Relaxed structures from a DFT study of CH3CNCH2 adsorbed on Ni/Si-terminated NiSi(111)

They can include metastable forms and reference structures, such as a clean host or a free molecule. Learned potentials proposed many of the starting structures, and made any amorphous part.

A slab (C3H5NNi42Si48), relaxed in rev-vdW-DF2 with the first 51 atoms held:
99
Lattice="12.2077 0 0 -3.6401 9.4845 0 0 0 25" pbc="T T F"
Si 10.925 0.632 6
Si 5.643 3.794 6
Si 0.36 6.955 6
Ni 10.224 2.833 6.214
Ni 4.942 5.995 6.214
Ni -0.341 9.156 6.214
Si 5.426 0.475 6.349
Si 0.144 3.637 6.349
Si 7.069 6.798 6.349
Si 1.746 1.488 6.425
Si 8.671 4.65 6.425
Si 3.389 7.811 6.425
Ni 3.874 2.291 6.56
Ni -1.409 5.453 6.56
Ni 5.516 8.614 6.56
Si 8.455 1.331 6.774
Si 3.172 4.492 6.774
Si -2.11 7.654 6.774
Ni 6.365 2.25 7.511
Ni 1.083 5.412 7.511
Ni 8.008 8.573 7.511
Ni -0.119 1.743 7.78
Ni 6.806 4.905 7.78
Ni 1.523 8.066 7.78
Si 9.998 2.662 8.517
Si 4.716 5.824 8.517
Si -0.567 8.985 8.517
Ni 2.372 1.702 8.731
Ni 9.297 4.863 8.731
Ni 4.015 8.025 8.731
Si 6.102 0.357 8.942
Si 4.499 2.505 8.866
Si 0.82 3.518 8.942
Si -0.783 5.667 8.866
Si 7.745 6.68 8.942
Si 6.142 8.828 8.866
Ni 8.229 1.16 9.077
Ni 2.947 4.321 9.077
Ni -2.336 7.483 9.077
Si 0.603 0.2 9.291
Si 7.528 3.361 9.291
Si 2.246 6.522 9.291
Ni 10.721 1.119 10.028
Ni 5.438 4.28 10.028
Ni 0.156 7.441 10.028
Ni 4.236 0.612 10.296
Ni -1.046 3.773 10.296
Ni 5.879 6.934 10.296
Si 2.147 1.531 11.033
Si 9.072 4.692 11.033
Si 3.789 7.854 11.033
Ni 6.715 0.569 11.231
Ni 1.428 3.723 11.258
Ni 8.34 6.872 11.304
Si 8.845 1.35 11.391
Si 3.572 4.48 11.409
Si -0.098 5.543 11.446
Si -1.712 7.675 11.406
Si 5.184 2.373 11.504
Si 6.809 8.703 11.457
Ni 0.384 0.002 11.583
Ni 7.323 3.203 11.629
Ni 2.028 6.323 11.575
Si -0.301 2.217 11.756
Si 6.569 5.386 11.839
Si 1.324 8.544 11.786
Ni 9.786 3.1 12.521
Ni 4.445 6.277 12.525
Ni -0.78 9.466 12.54
Ni -1.985 5.77 12.758
Ni 4.908 8.94 12.799
Ni 3.292 2.612 12.869
Si 6.542 0.259 13.622
Ni 5.756 2.529 13.746
Si 1.227 3.431 13.67
Ni 0.417 5.66 13.688
Ni 7.375 8.806 13.706
Si 8.297 6.64 13.803
Ni -0.482 1.811 13.917
Si 2.545 6.343 13.935
Si -2.69 9.475 13.938
Si 9.522 1.183 13.973
Si -1.049 7.538 13.988
Ni 1.143 8.176 13.978
Si 7.931 3.019 14.12
Si 4.166 4.387 14.075
Ni 6.291 5.11 14.058
Si 5.775 7.286 14.113
Si 4.208 0.909 14.239
Si -1.183 4.094 14.225
N 8.568 4.147 15.328
C 7.876 5.387 15.259
C 9.936 4.101 15.844
H 10.11 3.195 16.443
H 10.155 4.983 16.461
H 7.245 7.059 16.513
C 7.672 6.052 16.614
H 6.984 5.444 17.225
H 8.621 6.146 17.171

A slab (C3H5NNi42Si48), relaxed in rev-vdW-DF2 with the first 51 atoms held:
99
Lattice="12.2077 0 0 -3.6401 9.4845 0 0 0 25" pbc="T T F"
Si 10.925 0.632 6
Si 5.643 3.794 6
Si 0.36 6.955 6
Ni 10.224 2.833 6.214
Ni 4.942 5.995 6.214
Ni -0.341 9.156 6.214
Si 5.426 0.475 6.349
Si 0.144 3.637 6.349
Si 7.069 6.798 6.349
Si 1.746 1.488 6.425
Si 8.671 4.65 6.425
Si 3.389 7.811 6.425
Ni 3.874 2.291 6.56
Ni -1.409 5.453 6.56
Ni 5.516 8.614 6.56
Si 8.455 1.331 6.774
Si 3.172 4.492 6.774
Si -2.11 7.654 6.774
Ni 6.365 2.25 7.511
Ni 1.083 5.412 7.511
Ni 8.008 8.573 7.511
Ni -0.119 1.743 7.78
Ni 6.806 4.905 7.78
Ni 1.523 8.066 7.78
Si 9.998 2.662 8.517
Si 4.716 5.824 8.517
Si -0.567 8.985 8.517
Ni 2.372 1.702 8.731
Ni 9.297 4.863 8.731
Ni 4.015 8.025 8.731
Si 6.102 0.357 8.942
Si 4.499 2.505 8.866
Si 0.82 3.518 8.942
Si -0.783 5.667 8.866
Si 7.745 6.68 8.942
Si 6.142 8.828 8.866
Ni 8.229 1.16 9.077
Ni 2.947 4.321 9.077
Ni -2.336 7.483 9.077
Si 0.603 0.2 9.291
Si 7.528 3.361 9.291
Si 2.246 6.522 9.291
Ni 10.721 1.119 10.028
Ni 5.438 4.28 10.028
Ni 0.156 7.441 10.028
Ni 4.236 0.612 10.296
Ni -1.046 3.773 10.296
Ni 5.879 6.934 10.296
Si 2.147 1.531 11.033
Si 9.072 4.692 11.033
Si 3.789 7.854 11.033
Ni 6.71 0.576 11.236
Ni 8.37 6.873 11.197
Ni 1.429 3.732 11.265
Si 8.846 1.349 11.384
Si 3.572 4.503 11.411
Si -1.706 7.682 11.411
Si 5.178 2.38 11.488
Si -0.122 5.543 11.472
Si 6.82 8.688 11.466
Ni 0.381 0.009 11.588
Ni 7.322 3.209 11.629
Ni 2.018 6.328 11.585
Si -0.297 2.223 11.756
Si 6.576 5.397 11.848
Si 1.318 8.547 11.789
Ni 9.785 3.107 12.518
Ni -0.782 9.472 12.54
Ni 4.47 6.292 12.555
Ni -2.015 5.798 12.811
Ni 4.908 8.936 12.786
Ni 3.298 2.629 12.874
Si 6.539 0.248 13.621
Si 8.199 6.698 13.565
Ni 5.759 2.532 13.72
Si 1.22 3.443 13.674
Ni 0.396 5.662 13.719
Ni 7.359 8.857 13.717
Ni -0.476 1.831 13.919
Si 2.534 6.342 13.944
Si 0.948 0.011 13.952
Si 9.533 1.172 13.976
Si 4.2 4.41 14.048
Si -1.071 7.568 14.028
Ni 1.134 8.18 13.982
Si 7.946 2.945 14.057
Ni 6.345 5.175 14.133
Si 4.203 0.918 14.239
Si -1.215 4.097 14.235
Si 5.746 7.35 14.211
N 8.534 4.064 15.376
C 7.746 5.148 15.46
C 9.909 4 15.877
H 10.096 3.04 16.381
H 10.127 4.819 16.573
C 7.988 6.117 16.592
H 9 6.559 16.585
H 7.263 6.938 16.57
H 7.873 5.573 17.546

A slab (C3H5NNi42Si48), relaxed in rev-vdW-DF2 with the first 51 atoms held:
99
Lattice="12.2077 0 0 -3.6401 9.4845 0 0 0 25" pbc="T T F"
Si 10.925 0.632 6
Si 5.643 3.794 6
Si 0.36 6.955 6
Ni 10.224 2.833 6.214
Ni 4.942 5.995 6.214
Ni -0.341 9.156 6.214
Si 5.426 0.475 6.349
Si 0.144 3.637 6.349
Si 7.069 6.798 6.349
Si 1.746 1.488 6.425
Si 8.671 4.65 6.425
Si 3.389 7.811 6.425
Ni 3.874 2.291 6.56
Ni -1.409 5.453 6.56
Ni 5.516 8.614 6.56
Si 8.455 1.331 6.774
Si 3.172 4.492 6.774
Si -2.11 7.654 6.774
Ni 6.365 2.25 7.511
Ni 1.083 5.412 7.511
Ni 8.008 8.573 7.511
Ni -0.119 1.743 7.78
Ni 6.806 4.905 7.78
Ni 1.523 8.066 7.78
Si 9.998 2.662 8.517
Si 4.716 5.824 8.517
Si -0.567 8.985 8.517
Ni 2.372 1.702 8.731
Ni 9.297 4.863 8.731
Ni 4.015 8.025 8.731
Si 6.102 0.357 8.942
Si 4.499 2.505 8.866
Si 0.82 3.518 8.942
Si -0.783 5.667 8.866
Si 7.745 6.68 8.942
Si 6.142 8.828 8.866
Ni 8.229 1.16 9.077
Ni 2.947 4.321 9.077
Ni -2.336 7.483 9.077
Si 0.603 0.2 9.291
Si 7.528 3.361 9.291
Si 2.246 6.522 9.291
Ni 10.721 1.119 10.028
Ni 5.438 4.28 10.028
Ni 0.156 7.441 10.028
Ni 4.236 0.612 10.296
Ni -1.046 3.773 10.296
Ni 5.879 6.934 10.296
Si 2.147 1.531 11.033
Si 9.072 4.692 11.033
Si 3.789 7.854 11.033
Ni 6.733 0.557 11.184
Ni 1.428 3.736 11.242
Ni 8.348 6.894 11.275
Si 8.863 1.364 11.404
Si 3.564 4.489 11.394
Si -1.713 7.668 11.411
Si 5.18 2.361 11.471
Si -0.106 5.541 11.477
Si 6.799 8.707 11.469
Ni 0.369 0.007 11.585
Ni 7.306 3.165 11.575
Ni 2.036 6.369 11.619
Si -0.327 2.226 11.791
Si 6.624 5.377 11.778
Si 1.309 8.564 11.85
Ni 9.776 3.153 12.546
Ni 4.495 6.26 12.506
Ni -0.801 9.451 12.565
Ni 3.281 2.59 12.805
Ni 4.902 8.974 12.797
Ni -1.983 5.778 12.869
Si 6.552 0.388 13.545
Si 1.266 3.387 13.627
Ni 5.726 2.557 13.716
Ni 0.484 5.665 13.703
Si 8.146 6.597 13.684
Ni 7.313 8.805 13.716
Si 0.887 0.011 13.936
Si 7.869 3.216 13.942
Si 9.485 1.25 14.013
Ni -0.515 1.845 13.98
Si 4.241 4.332 14.003
Ni 6.424 5.03 13.964
Si 2.672 6.132 14.008
Si -1.066 7.557 14.011
Ni 1.103 8.289 14.14
Si 4.173 0.986 14.243
Si -1.071 4.068 14.238
Si 5.666 7.26 14.22
N 3.194 7.196 15.439
C 4.444 7.592 15.643
C 2.024 7.883 15.927
H 1.318 7.2 16.414
H 8.183 0.078 16.517
H 2.26 8.743 16.562
C 4.775 8.511 16.776
H 5.85 8.471 17
H 4.202 8.259 17.681

A slab (C3H5NNi42Si48), relaxed in rev-vdW-DF2 with the first 51 atoms held:
99
Lattice="12.2077 0 0 -3.6401 9.4845 0 0 0 25" pbc="T T F"
Si 10.925 0.632 6
Si 5.643 3.794 6
Si 0.36 6.955 6
Ni 10.224 2.833 6.214
Ni 4.942 5.995 6.214
Ni -0.341 9.156 6.214
Si 5.426 0.475 6.349
Si 0.144 3.637 6.349
Si 7.069 6.798 6.349
Si 1.746 1.488 6.425
Si 8.671 4.65 6.425
Si 3.389 7.811 6.425
Ni 3.874 2.291 6.56
Ni -1.409 5.453 6.56
Ni 5.516 8.614 6.56
Si 8.455 1.331 6.774
Si 3.172 4.492 6.774
Si -2.11 7.654 6.774
Ni 6.365 2.25 7.511
Ni 1.083 5.412 7.511
Ni 8.008 8.573 7.511
Ni -0.119 1.743 7.78
Ni 6.806 4.905 7.78
Ni 1.523 8.066 7.78
Si 9.998 2.662 8.517
Si 4.716 5.824 8.517
Si -0.567 8.985 8.517
Ni 2.372 1.702 8.731
Ni 9.297 4.863 8.731
Ni 4.015 8.025 8.731
Si 6.102 0.357 8.942
Si 4.499 2.505 8.866
Si 0.82 3.518 8.942
Si -0.783 5.667 8.866
Si 7.745 6.68 8.942
Si 6.142 8.828 8.866
Ni 8.229 1.16 9.077
Ni 2.947 4.321 9.077
Ni -2.336 7.483 9.077
Si 0.603 0.2 9.291
Si 7.528 3.361 9.291
Si 2.246 6.522 9.291
Ni 10.721 1.119 10.028
Ni 5.438 4.28 10.028
Ni 0.156 7.441 10.028
Ni 4.236 0.612 10.296
Ni -1.046 3.773 10.296
Ni 5.879 6.934 10.296
Si 2.147 1.531 11.033
Si 9.072 4.692 11.033
Si 3.789 7.854 11.033
Ni 1.438 3.702 11.233
Ni 8.358 6.873 11.219
Ni 6.729 0.584 11.251
Si 8.87 1.348 11.421
Si 3.572 4.494 11.415
Si -1.724 7.623 11.412
Si 5.171 2.382 11.48
Si -0.121 5.513 11.512
Si 6.82 8.686 11.484
Ni 7.299 3.166 11.597
Ni 2.026 6.322 11.587
Ni -3.249 9.48 11.574
Si 1.387 8.545 11.704
Si -0.345 2.227 11.791
Si 6.618 5.39 11.795
Ni 4.506 6.277 12.533
Ni -0.797 9.404 12.466
Ni 9.75 3.148 12.562
Ni 3.271 2.585 12.848
Ni -1.987 5.822 12.937
Ni 4.954 8.929 12.855
Si 1.244 3.403 13.634
Si 8.197 6.62 13.636
Si 6.57 0.241 13.667
Ni 7.402 8.856 13.71
Ni 5.674 2.432 13.762
Ni 0.457 5.648 13.753
Ni 1.282 8.078 13.842
Si 0.947 0.234 13.918
Ni -0.56 1.91 13.99
Si 7.821 3.155 13.96
Si 4.242 4.352 14.016
Ni 6.433 4.992 13.98
Si 2.614 6.223 13.957
Si -0.92 7.567 14.036
Si 4.119 0.785 14.119
Si 9.478 1.231 14.052
Si 5.865 7.221 14.228
Si -1.115 4.096 14.271
C -1.64 8.882 15.377
N 3.079 0.328 15.666
H 9.047 7.673 16.282
C -2.384 8.386 16.592
C 3.326 0.831 16.835
H 4.144 1.548 16.925
H -2.891 9.203 17.135
H -1.702 7.868 17.291
H 2.74 0.554 17.712

A slab (C3H5NNi42Si48), relaxed in rev-vdW-DF2 with the first 51 atoms held:
99
Lattice="12.2077 0 0 -3.6401 9.4845 0 0 0 25" pbc="T T F"
Si 10.925 0.632 6
Si 5.643 3.794 6
Si 0.36 6.955 6
Ni 10.224 2.833 6.214
Ni 4.942 5.995 6.214
Ni -0.341 9.156 6.214
Si 5.426 0.475 6.349
Si 0.144 3.637 6.349
Si 7.069 6.798 6.349
Si 1.746 1.488 6.425
Si 8.671 4.65 6.425
Si 3.389 7.811 6.425
Ni 3.874 2.291 6.56
Ni -1.409 5.453 6.56
Ni 5.516 8.614 6.56
Si 8.455 1.331 6.774
Si 3.172 4.492 6.774
Si -2.11 7.654 6.774
Ni 6.365 2.25 7.511
Ni 1.083 5.412 7.511
Ni 8.008 8.573 7.511
Ni -0.119 1.743 7.78
Ni 6.806 4.905 7.78
Ni 1.523 8.066 7.78
Si 9.998 2.662 8.517
Si 4.716 5.824 8.517
Si -0.567 8.985 8.517
Ni 2.372 1.702 8.731
Ni 9.297 4.863 8.731
Ni 4.015 8.025 8.731
Si 6.102 0.357 8.942
Si 4.499 2.505 8.866
Si 0.82 3.518 8.942
Si -0.783 5.667 8.866
Si 7.745 6.68 8.942
Si 6.142 8.828 8.866
Ni 8.229 1.16 9.077
Ni 2.947 4.321 9.077
Ni -2.336 7.483 9.077
Si 0.603 0.2 9.291
Si 7.528 3.361 9.291
Si 2.246 6.522 9.291
Ni 10.721 1.119 10.028
Ni 5.438 4.28 10.028
Ni 0.156 7.441 10.028
Ni 4.236 0.612 10.296
Ni -1.046 3.773 10.296
Ni 5.879 6.934 10.296
Si 2.147 1.531 11.033
Si 9.072 4.692 11.033
Si 3.789 7.854 11.033
Ni 6.719 0.57 11.237
Ni 1.428 3.713 11.245
Ni 8.368 6.881 11.219
Si 8.863 1.345 11.418
Si 3.57 4.495 11.414
Si -1.71 7.671 11.415
Si 5.169 2.377 11.482
Si -0.125 5.534 11.469
Si 6.81 8.686 11.506
Ni -3.266 9.477 11.534
Ni 7.302 3.169 11.583
Ni 2.032 6.33 11.577
Si 1.346 8.547 11.729
Si -0.342 2.214 11.806
Si 6.621 5.389 11.79
Ni 4.508 6.285 12.523
Ni 9.744 3.148 12.562
Ni -0.825 9.429 12.627
Ni 3.28 2.595 12.848
Ni -1.98 5.834 12.894
Ni 4.926 8.933 12.866
Si 6.546 0.318 13.647
Si 1.259 3.408 13.64
Si 8.21 6.639 13.628
Ni 5.685 2.498 13.73
Ni 0.482 5.659 13.671
Ni 7.381 8.872 13.736
Si 0.893 0.272 13.817
Ni 1.276 8.107 13.87
Si 9.454 1.238 14.04
Ni -0.589 1.945 14.019
Si 7.822 3.183 13.954
Si 4.241 4.371 14.014
Ni 6.437 5.022 13.979
Si 2.624 6.252 13.953
Si -0.947 7.554 14.099
Si -1.096 4.141 14.22
Si 5.856 7.226 14.236
Si 4.145 0.842 14.273
C -1.273 8.015 15.993
C 3.573 0.677 16.129
H 3.006 1.601 16.352
H 9.098 6.985 16.428
H -1.663 5.985 16.615
N -0.843 9.047 16.6
H 4.484 0.734 16.751
C -2.063 6.999 16.776
H -2.041 7.243 17.846
